Relaxed point defects in Sc2NiAl8 (P4/mmm)

Each is one defect in a periodic cell, named by the atoms that it adds and removes. Nearby atoms may have rearranged, and its site needn't be the most stable one. Unless it was free, the lattice is the bulk crystal's, which may come from another functional.

One interstitial Be atom (Al64BeNi8Sc16), relaxed in r2SCAN with the lattice free:
89
Lattice="-8.2143 -8.2143 0 8.2143 0 -10.7353 16.4286 -16.4286 -21.4707" pbc="T T T"
Al 14.368 -22.604 -28.902
Sc 16.412 -20.545 -28.89
Al 18.471 -18.502 -28.902
Sc 20.532 -16.451 -28.858
Al 14.364 -20.539 -26.853
Al 16.406 -18.497 -26.853
Al 18.471 -16.439 -26.838
Al 20.52 -14.39 -26.838
Sc 12.315 -20.545 -24.817
Al 14.364 -18.497 -24.782
Sc 16.412 -16.449 -24.817
Al 18.471 -14.39 -24.769
Al 10.257 -20.553 -22.807
Al 12.306 -18.487 -22.811
Al 14.354 -16.439 -22.811
Al 16.42 -14.39 -22.807
Al 14.354 -12.341 -22.811
Al 16.422 -10.273 -22.811
Ni 12.319 -20.542 -21.486
Ni 16.409 -16.452 -21.486
Ni 12.29 -16.423 -21.486
Ni 16.409 -12.328 -21.486
Al 8.206 -22.604 -20.164
Al 10.257 -20.553 -20.164
Al 8.208 -18.487 -20.16
Al 12.306 -18.487 -20.16
Al 14.354 -16.439 -20.16
Al 14.354 -12.341 -20.16
Al 10.257 -16.435 -20.114
Al 8.211 -14.39 -20.114
Al 12.302 -14.39 -20.114
Al 10.257 -12.345 -20.114
Al 6.15 -18.497 -18.189
Al 6.145 -14.39 -18.167
Al 10.257 -14.39 -18.199
Al 10.257 -10.278 -18.167
Sc 12.316 -8.234 -18.155
Sc 8.196 -16.451 -18.123
Sc 8.196 -12.329 -18.123
Sc 12.318 -12.329 -18.123
Al 6.15 -16.455 -16.118
Al 8.207 -14.39 -16.103
Al 6.15 -12.325 -16.118
Al 10.257 -12.341 -16.103
Al 8.191 -10.283 -16.118
Al 12.322 -10.283 -16.118
Al 10.257 -8.225 -16.133
Al 12.306 -6.176 -16.133
Sc 4.103 -16.451 -14.113
Al 6.154 -14.39 -14.069
Sc 4.103 -12.329 -14.113
Sc 8.198 -12.331 -14.081
Al 10.257 -10.287 -14.069
Sc 8.196 -8.237 -14.113
Al 6.15 -10.283 -14.047
Al 10.257 -6.176 -14.037
Al 2.042 -16.435 -12.122
Al 4.088 -14.39 -12.122
Al 2.042 -12.345 -12.122
Al 4.091 -10.293 -12.076
Al 2.042 -8.227 -12.072
Al 6.159 -8.225 -12.076
Al 4.093 -6.176 -12.072
Al 8.211 -6.176 -12.122
Al 6.159 -4.127 -12.076
Al 8.208 -2.078 -12.076
Be 2.042 -14.39 -10.75
Ni 4.075 -12.357 -10.75
Ni 4.104 -8.238 -10.75
Ni 8.224 -8.209 -10.75
Ni 8.224 -4.143 -10.75
Al -0.007 -10.293 -9.425
Al 4.091 -10.293 -9.425
Al 2.042 -8.227 -9.429
Al 6.159 -8.225 -9.425
Al 4.093 -6.176 -9.429
Al 6.159 -4.127 -9.425
Al -2.065 -10.283 -7.454
Al 2.042 -6.176 -7.467
Sc -0.016 -8.234 -7.419
Sc 4.101 -4.117 -7.419
Al -2.065 -8.241 -5.383
Al -0.007 -6.176 -5.398
Al 2.042 -4.126 -5.398
Al 4.108 -2.068 -5.383
Sc -0.019 -4.115 -3.378
Sc -4.113 -8.234 -3.346
Al -2.069 -6.176 -3.334
Al 2.042 -2.064 -3.334
